Relaxed structures: Cmcm TiSi2(010) on Fm-3m Au(110)

6 cells of TiSi2(010) on 6 of Au(110), with [001] along [1-1-1]; the film is strained by −0.1% and −4.7% in the plane and +1.9% along its normal. The learned potential PET-MAD placed the film on the substrate, for up to three pairs of terminations. DFT then relaxed up to 6 Å on each side of the interface, with the rest of the substrate held and the rest of the film rigid, and the same atoms of each slab alone.

The interface (48 Au, 48 Si and 24 Ti atoms), relaxed in r2SCAN+rVV10:
120
Lattice="5.8147 4.1116 0 -5.8147 8.2232 0 0 0 38.4" pbc="T T F"
Au -1.448 2.052 7.287
Au 1.46 2.052 7.287
Au -4.355 6.164 7.287
Au -1.448 6.164 7.287
Au 1.46 6.164 7.287
Au -1.448 10.275 7.287
Au -2.903 4.108 8.546
Au 0.005 4.108 8.546
Au 2.912 4.108 8.546
Au -5.81 8.22 8.546
Au -2.903 8.219 8.546
Au 0.005 8.22 8.546
Au -1.45 2.054 10.13
Au 1.458 2.054 10.13
Au -4.357 6.166 10.13
Au -1.45 6.166 10.13
Au 1.458 6.166 10.13
Au -1.45 10.278 10.13
Au 0.002 0.001 11.544
Au -2.906 4.112 11.544
Au 0.002 4.112 11.544
Au 2.909 4.112 11.544
Au -2.906 8.224 11.544
Au 0.001 8.224 11.544
Au 1.498 2.1 13.012
Au -4.351 6.159 12.965
Au 1.444 6.161 13.005
Au 4.298 6.171 13.01
Au -1.376 6.158 13.064
Au -1.478 10.287 13.085
Au -5.751 8.24 14.259
Au -2.883 8.13 14.408
Au 0.01 8.309 14.425
Au -0.113 3.853 14.534
Au 2.958 4.165 14.498
Au -2.943 4.366 14.509
Au 0.972 5.948 15.774
Au 1.947 2.018 15.867
Au 3.765 6.425 15.984
Au 1.19 10.284 16.018
Au -1.397 7.242 16.538
Au 5.298 4.327 16.83
Au -2.295 4.84 17.34
Au 2.566 4.374 17.479
Au -1.338 9.988 17.451
Au 0.034 3.065 17.572
Au 1.001 7.85 17.661
Au -3.718 8.176 17.673
Ti 0.537 5.171 19.333
Ti 1.49 9.968 19.349
Ti 2.428 2.366 19.384
Ti 5.4 4.475 19.434
Ti 3.421 7.15 19.365
Ti -1.409 7.889 19.353
Si -1.898 5.476 19.791
Si 2.955 4.782 19.914
Si -0.93 10.295 19.928
Si 0.026 2.758 20.004
Si 1.017 7.542 20.035
Si -3.834 8.222 20.07
Si 1.508 3.79 21.484
Si 4.389 5.83 21.522
Si -0.466 6.497 21.468
Si 2.504 8.598 21.455
Si -2.359 9.275 21.512
Si 0.519 11.301 21.544
Ti 1.018 1.384 22.197
Ti 3.919 3.441 22.186
Ti -0.917 4.121 22.172
Ti 1.978 6.189 22.181
Ti -2.857 6.869 22.183
Ti 0.06 8.904 22.174
Si 2.47 2.413 24.162
Si 0.047 2.756 24.225
Si 5.376 4.466 24.166
Si 2.954 4.811 24.223
Si 0.531 5.152 24.158
Si -1.889 5.493 24.218
Si 3.438 7.21 24.16
Si 1.018 7.551 24.223
Si -1.405 7.892 24.16
Si -3.827 8.235 24.226
Si 1.503 9.946 24.16
Si -0.92 10.29 24.221
Ti 1.501 3.781 26.184
Ti 4.408 5.837 26.184
Ti -0.437 6.522 26.184
Ti 2.47 8.578 26.184
Ti -2.376 9.263 26.184
Ti 0.532 11.319 26.184
Si 1.016 1.383 26.852
Si 3.924 3.438 26.852
Si -0.922 4.124 26.852
Si 1.985 6.179 26.852
Si -2.86 6.865 26.852
Si 0.047 8.921 26.852
Si 2.468 2.406 28.442
Si 5.375 4.461 28.442
Si 0.529 5.147 28.442
Si 3.437 7.203 28.442
Si -1.409 7.888 28.442
Si 1.499 9.944 28.442
Ti 0.046 2.747 29.017
Ti 2.954 4.803 29.017
Ti -1.892 5.488 29.017
Ti 1.015 7.544 29.017
Ti -3.83 8.23 29.017
Ti -0.923 10.285 29.017
Si 1.012 1.377 31.082
Si 3.919 3.433 31.082
Si 1.5 3.773 31.056
Si -0.927 4.118 31.082
Si 4.408 5.829 31.056
Si 1.981 6.174 31.082
Si -0.438 6.515 31.056
Si -2.865 6.859 31.082
Si 2.469 8.57 31.056
Si 0.042 8.915 31.082
Si -2.376 9.256 31.056
Si 0.531 11.311 31.056

The strained slab of Cmcm TiSi2(010) alone (48 Si and 24 Ti atoms), relaxed in r2SCAN+rVV10:
72
Lattice="5.8147 4.1116 0 -5.8147 8.2232 0 0 0 25.6" pbc="T T F"
Si -1.916 5.556 6.179
Si -0.919 10.314 6.169
Ti -1.417 7.936 6.833
Ti 1.488 9.99 6.833
Ti 2.537 2.448 6.93
Ti 5.343 4.433 6.93
Ti 0.444 5.195 6.931
Ti 3.451 7.322 6.931
Si 0.052 2.772 7.352
Si 2.928 4.872 7.352
Si 0.987 7.617 7.467
Si -3.822 8.25 7.469
Si -3.24 4.614 8.834
Si -0.588 6.489 8.834
Si -2.248 9.378 8.836
Si 0.405 11.254 8.835
Si 1.49 3.822 8.975
Si 4.397 5.878 8.975
Ti 1.022 1.399 9.642
Ti 1.956 6.245 9.642
Ti 3.887 3.515 9.694
Ti -0.908 4.129 9.694
Ti -2.915 6.968 9.697
Ti 0.08 8.899 9.696
Si 2.463 2.449 11.643
Si 5.367 4.503 11.643
Si 0.516 5.195 11.643
Si 3.427 7.254 11.643
Si -1.418 7.934 11.645
Si 1.489 9.99 11.645
Si 0.038 2.792 11.707
Si 2.941 4.853 11.707
Si -1.909 5.545 11.701
Si 1.004 7.592 11.712
Si -3.84 8.275 11.712
Si -0.927 10.323 11.701
Ti 1.489 3.823 13.684
Ti 4.396 5.878 13.684
Ti -0.449 6.564 13.684
Ti 2.458 8.62 13.684
Ti -2.387 9.305 13.684
Ti 0.52 11.361 13.684
Si 1.005 1.424 14.352
Si 3.912 3.48 14.352
Si -0.934 4.165 14.352
Si 1.974 6.221 14.352
Si -2.872 6.906 14.352
Si 0.035 8.962 14.352
Si 2.456 2.447 15.942
Si 5.363 4.503 15.942
Si 0.518 5.188 15.942
Si 3.425 7.244 15.942
Si -1.421 7.929 15.942
Si 1.487 9.985 15.942
Ti 0.035 2.789 16.517
Ti 2.942 4.845 16.517
Ti -1.904 5.53 16.517
Ti 1.004 7.586 16.517
Ti -3.842 8.271 16.517
Ti -0.935 10.327 16.517
Si 1 1.419 18.582
Si 3.907 3.474 18.582
Si 1.489 3.815 18.556
Si -0.938 4.16 18.582
Si 4.396 5.871 18.556
Si 1.969 6.215 18.582
Si -0.45 6.556 18.556
Si -2.877 6.901 18.582
Si 2.458 8.612 18.556
Si 0.031 8.956 18.582
Si -2.388 9.297 18.556
Si 0.52 11.353 18.556

The interface (48 Au, 48 Si and 24 Ti atoms), relaxed in r2SCAN+rVV10:
120
Lattice="5.8147 4.1116 0 -5.8147 8.2232 0 0 0 38.4" pbc="T T F"
Au -1.448 2.052 7.192
Au 1.46 2.052 7.192
Au -4.355 6.164 7.192
Au -1.448 6.164 7.192
Au 1.46 6.164 7.192
Au -1.448 10.275 7.192
Au -2.903 4.108 8.45
Au 0.005 4.108 8.45
Au 2.912 4.108 8.45
Au -5.81 8.22 8.45
Au -2.903 8.219 8.45
Au 0.005 8.22 8.45
Au -1.45 2.054 10.034
Au 1.458 2.054 10.034
Au -4.357 6.166 10.034
Au -1.45 6.166 10.034
Au 1.458 6.166 10.034
Au -1.45 10.278 10.034
Au 0.002 0.001 11.449
Au -2.906 4.112 11.449
Au 0.002 4.112 11.449
Au 2.909 4.112 11.449
Au -2.906 8.224 11.449
Au 0.001 8.224 11.449
Au 1.472 2.085 12.848
Au -1.466 2.09 12.891
Au -4.344 6.143 12.915
Au -1.453 6.193 12.933
Au 1.448 6.175 12.949
Au -1.426 10.273 12.892
Au 0.037 0.037 14.259
Au 2.859 4.13 14.329
Au -2.823 8.257 14.342
Au -2.911 4.122 14.375
Au -0.054 4.192 14.369
Au 0.067 8.17 14.432
Au 1.417 2.045 15.637
Au -1.314 10.403 15.701
Au 4.233 6.091 15.762
Au -4.215 6.316 15.821
Au -1.429 6.231 16
Au 1.389 6.123 16.115
Au 0.123 0.213 17.207
Au -0.097 3.884 17.23
Au 2.754 3.892 17.214
Au -2.888 4.119 17.246
Au -2.73 8.516 17.252
Au 0.117 8.499 17.343
Si -1.002 10.485 18.207
Si 1.343 6.902 18.718
Si 0.368 2.16 18.918
Si -1.544 5.125 19.015
Si -3.586 7.704 19.305
Si 3.282 4.375 19.491
Ti 2.754 1.949 19.802
Ti 0.824 4.642 19.833
Ti 3.775 6.784 19.828
Ti -1.086 7.453 19.762
Ti 1.814 9.413 19.787
Ti 5.677 4.014 19.945
Si -2.549 6.396 21.745
Si 0.356 8.45 21.723
Si 1.803 3.311 21.844
Si -0.614 3.661 21.775
Si 2.287 5.723 21.775
Si -0.13 6.061 21.799
Si 2.78 8.116 21.803
Si -2.062 8.797 21.8
Si -4.493 9.14 21.799
Si 0.839 10.828 21.844
Si -1.583 11.188 21.802
Si 4.715 5.388 21.88
Ti 3.257 4.343 23.84
Ti -1.583 5.032 23.825
Ti 1.32 7.087 23.827
Ti -3.514 7.771 23.825
Ti -0.612 9.815 23.845
Ti 0.356 2.293 23.857
Si 0.839 4.687 24.466
Si 3.747 6.742 24.466
Si -1.099 7.428 24.466
Si 1.809 9.484 24.466
Si -3.037 10.169 24.466
Si -0.13 12.225 24.466
Si -0.613 3.656 26.036
Si 2.294 5.712 26.036
Si -2.551 6.397 26.036
Si 0.356 8.453 26.036
Si -4.489 9.138 26.036
Si -1.582 11.194 26.036
Ti 1.811 3.313 26.658
Ti 4.718 5.368 26.658
Ti -0.127 6.054 26.658
Ti 2.78 8.11 26.658
Ti -2.065 8.795 26.658
Ti 0.842 10.851 26.658
Si 0.356 2.289 28.643
Si 3.263 4.345 28.643
Si -1.582 5.03 28.643
Si 1.325 7.086 28.643
Si -3.521 7.771 28.643
Si -0.613 9.827 28.643
Si 0.842 4.685 28.702
Si 3.749 6.741 28.702
Si -1.097 7.426 28.702
Si 1.811 9.482 28.702
Si -3.035 10.167 28.702
Si -0.128 12.223 28.702
Ti -0.617 3.657 30.644
Ti 2.29 5.713 30.644
Ti -2.555 6.398 30.644
Ti 0.352 8.454 30.644
Ti -4.494 9.14 30.644
Ti -1.586 11.195 30.644
Si 1.806 3.314 31.301
Si 4.714 5.37 31.301
Si -0.132 6.055 31.301
Si 2.776 8.111 31.301
Si -2.07 8.796 31.301
Si 0.837 10.852 31.301

The strained slab of Cmcm TiSi2(010) alone (48 Si and 24 Ti atoms), relaxed in r2SCAN+rVV10:
72
Lattice="5.8147 4.1116 0 -5.8147 8.2232 0 0 0 25.6" pbc="T T F"
Si 0.367 2.358 6.863
Si 3.274 4.414 6.863
Si -1.571 5.099 6.863
Si 1.336 7.155 6.863
Si -3.51 7.84 6.863
Si -0.602 9.896 6.863
Ti 2.79 2.016 7.368
Ti 5.697 4.072 7.368
Ti 0.851 4.757 7.368
Ti 3.759 6.813 7.368
Ti -1.087 7.498 7.368
Ti 1.821 9.554 7.368
Si 1.336 0.988 9.338
Si 4.244 3.043 9.338
Si -0.602 3.729 9.338
Si 2.305 5.784 9.338
Si -2.54 6.47 9.338
Si 0.367 8.525 9.338
Si 1.82 3.386 9.373
Si 4.728 5.442 9.373
Si -0.118 6.127 9.373
Si 2.789 8.183 9.373
Si -2.056 8.868 9.373
Si 0.851 10.924 9.373
Ti 0.367 2.358 11.361
Ti 3.274 4.414 11.361
Ti -1.571 5.099 11.361
Ti 1.336 7.155 11.361
Ti -3.51 7.84 11.361
Ti -0.602 9.896 11.361
Si 2.789 2.015 12.019
Si 5.697 4.071 12.019
Si 0.851 4.757 12.019
Si 3.759 6.812 12.019
Si -1.087 7.498 12.019
Si 1.82 9.553 12.019
Si 1.337 0.985 13.589
Si 4.244 3.04 13.589
Si -0.601 3.726 13.589
Si 2.306 5.782 13.589
Si -2.539 6.467 13.589
Si 0.368 8.523 13.589
Ti 1.823 3.382 14.211
Ti 4.73 5.438 14.211
Ti -0.115 6.124 14.211
Ti 2.792 8.179 14.211
Ti -2.053 8.865 14.211
Ti 0.854 10.921 14.211
Si 0.368 2.359 16.196
Si 3.275 4.415 16.196
Si -1.571 5.1 16.196
Si 1.337 7.156 16.196
Si -3.509 7.841 16.196
Si -0.602 9.897 16.196
Si 2.792 2.014 16.255
Si 5.699 4.07 16.255
Si 0.853 4.755 16.255
Si 3.761 6.811 16.255
Si -1.085 7.496 16.255
Si 1.823 9.552 16.255
Ti 1.333 0.986 18.197
Ti 4.24 3.042 18.197
Ti -0.605 3.727 18.197
Ti 2.302 5.783 18.197
Ti -2.543 6.468 18.197
Ti 0.364 8.524 18.197
Si 1.818 3.384 18.854
Si 4.726 5.44 18.854
Si -0.12 6.125 18.854
Si 2.787 8.181 18.854
Si -2.058 8.866 18.854
Si 0.849 10.922 18.854

The interface (48 Au, 48 Si and 24 Ti atoms), relaxed in r2SCAN+rVV10:
120
Lattice="5.8147 4.1116 0 -5.8147 8.2232 0 0 0 38.4" pbc="T T F"
Au -1.448 2.052 7.296
Au 1.46 2.052 7.296
Au -4.355 6.164 7.296
Au -1.448 6.164 7.296
Au 1.46 6.164 7.296
Au -1.448 10.275 7.296
Au -2.903 4.108 8.555
Au 0.005 4.108 8.555
Au 2.912 4.108 8.555
Au -5.81 8.22 8.555
Au -2.903 8.219 8.555
Au 0.005 8.22 8.555
Au -1.45 2.054 10.139
Au 1.458 2.054 10.139
Au -4.357 6.166 10.139
Au -1.45 6.166 10.139
Au 1.458 6.166 10.139
Au -1.45 10.278 10.139
Au 0.002 0.001 11.553
Au -2.906 4.112 11.553
Au 0.002 4.112 11.553
Au 2.909 4.112 11.553
Au -2.906 8.224 11.553
Au 0.001 8.224 11.553
Au 1.437 2.022 12.991
Au -4.353 6.166 13.033
Au -1.468 6.171 13.015
Au 1.457 6.195 12.988
Au 4.353 6.166 12.979
Au -1.447 10.267 13.015
Au -0.021 4.134 14.41
Au 2.888 4.055 14.406
Au -2.926 4.14 14.547
Au -2.899 8.208 14.473
Au -0.004 8.258 14.468
Au -0.002 12.276 14.504
Au 1.411 2.005 15.849
Au 4.345 6.126 15.779
Au 1.444 6.173 15.835
Au -1.531 6.141 15.947
Au -1.389 10.311 16.004
Au 1.447 10.268 16.043
Au 2.809 4.05 17.226
Au -0.042 4.137 17.227
Au 0.03 8.116 17.292
Au -2.943 8.284 17.293
Au -0.179 0.339 17.606
Au 3.063 7.483 17.795
Si 1.376 3.999 19.375
Si -0.536 6.787 19.44
Si 0.902 1.636 19.542
Si 3.797 3.676 19.476
Si -1.038 4.394 19.503
Si -2.985 7.104 19.464
Si -0.093 9.162 19.501
Si -2.557 9.504 19.483
Si 1.782 6.379 19.634
Si 0.458 11.48 19.643
Si 4.273 6.065 19.683
Si 2.277 8.902 19.654
Ti -1.077 10.532 21.543
Ti -0.104 3.005 21.554
Ti 2.829 5.039 21.569
Ti -2.007 5.748 21.554
Ti 0.873 7.804 21.594
Ti -3.963 8.475 21.571
Si 2.323 2.643 22.197
Si 5.24 4.712 22.214
Si 0.404 5.404 22.205
Si 3.301 7.451 22.208
Si -1.545 8.139 22.201
Si 1.364 10.197 22.219
Si 0.876 1.63 23.788
Si 3.783 3.681 23.782
Si -1.059 4.37 23.783
Si 1.852 6.424 23.791
Si -2.995 7.111 23.785
Si -0.093 9.167 23.786
Ti 1.363 4.027 24.417
Ti 4.271 6.082 24.417
Ti -0.575 6.768 24.417
Ti 2.332 8.823 24.417
Ti -2.513 9.509 24.417
Ti 0.394 11.565 24.417
Si 2.331 2.656 26.424
Si -0.091 2.999 26.404
Si 5.238 4.712 26.424
Si 2.816 5.055 26.404
Si 0.392 5.397 26.424
Si -2.029 5.74 26.404
Si 3.3 7.453 26.424
Si 0.878 7.796 26.404
Si -1.546 8.138 26.424
Si -3.968 8.481 26.404
Si 1.362 10.194 26.424
Si -1.06 10.537 26.404
Ti 0.877 1.627 28.375
Ti 3.784 3.683 28.375
Ti -1.061 4.369 28.375
Ti 1.846 6.424 28.375
Ti -3 7.11 28.375
Ti -0.092 9.165 28.375
Si 1.361 4.026 29.109
Si 4.269 6.082 29.109
Si -0.577 6.767 29.109
Si 2.33 8.823 29.109
Si -2.515 9.508 29.109
Si 0.392 11.564 29.109
Si -0.093 2.997 30.824
Si 2.815 5.053 30.824
Si -2.031 5.738 30.824
Si 0.877 7.794 30.824
Si -3.969 8.479 30.824
Si -1.062 10.535 30.824
Ti 2.33 2.654 31.082
Ti 5.238 4.71 31.082
Ti 0.392 5.395 31.082
Ti 3.3 7.451 31.082
Ti -1.546 8.136 31.082
Ti 1.361 10.192 31.082

The strained slab of Cmcm TiSi2(010) alone (48 Si and 24 Ti atoms), relaxed in r2SCAN+rVV10:
72
Lattice="5.8147 4.1116 0 -5.8147 8.2232 0 0 0 25.6" pbc="T T F"
Si 0.87 1.611 6.953
Si 3.778 3.667 6.953
Si 1.355 4.01 7.016
Si -1.069 4.353 6.953
Si 4.263 6.066 7.017
Si 1.839 6.409 6.952
Si -0.584 6.752 7.016
Si -3.007 7.094 6.952
Si 2.324 8.807 7.017
Si -0.099 9.15 6.954
Si -2.521 9.492 7.016
Si 0.386 11.548 7.017
Ti -0.099 2.982 9.105
Ti 2.808 5.038 9.104
Ti -2.037 5.724 9.105
Ti 0.87 7.779 9.105
Ti -3.976 8.464 9.105
Ti -1.068 10.52 9.105
Si 2.324 2.64 9.611
Si 5.231 4.696 9.611
Si 0.386 5.381 9.611
Si 3.293 7.437 9.611
Si -1.553 8.122 9.611
Si 1.355 10.178 9.611
Si 0.87 1.612 11.232
Si 3.777 3.668 11.232
Si -1.068 4.353 11.232
Si 1.839 6.409 11.232
Si -3.007 7.094 11.232
Si -0.099 9.15 11.232
Ti 1.355 4.01 11.913
Ti 4.262 6.066 11.913
Ti -0.584 6.751 11.913
Ti 2.324 8.807 11.913
Ti -2.522 9.492 11.913
Ti 0.385 11.548 11.913
Si 2.322 2.64 13.921
Si -0.1 2.983 13.901
Si 5.229 4.696 13.921
Si 2.808 5.038 13.901
Si 0.384 5.381 13.921
Si -2.038 5.724 13.901
Si 3.291 7.437 13.921
Si 0.869 7.78 13.901
Si -1.555 8.122 13.921
Si -3.976 8.465 13.901
Si 1.353 10.178 13.921
Si -1.069 10.521 13.901
Ti 0.868 1.611 15.871
Ti 3.776 3.667 15.871
Ti -1.07 4.352 15.871
Ti 1.837 6.408 15.871
Ti -3.008 7.093 15.871
Ti -0.101 9.149 15.871
Si 1.352 4.01 16.606
Si 4.26 6.066 16.606
Si -0.586 6.751 16.606
Si 2.321 8.807 16.606
Si -2.524 9.492 16.606
Si 0.383 11.548 16.606
Si -0.101 2.981 18.321
Si 2.806 5.037 18.321
Si -2.04 5.722 18.321
Si 0.868 7.778 18.321
Si -3.978 8.463 18.321
Si -1.07 10.519 18.321
Ti 2.322 2.638 18.579
Ti 5.229 4.693 18.579
Ti 0.383 5.378 18.579
Ti 3.291 7.434 18.579
Ti -1.555 8.12 18.579
Ti 1.353 10.175 18.579
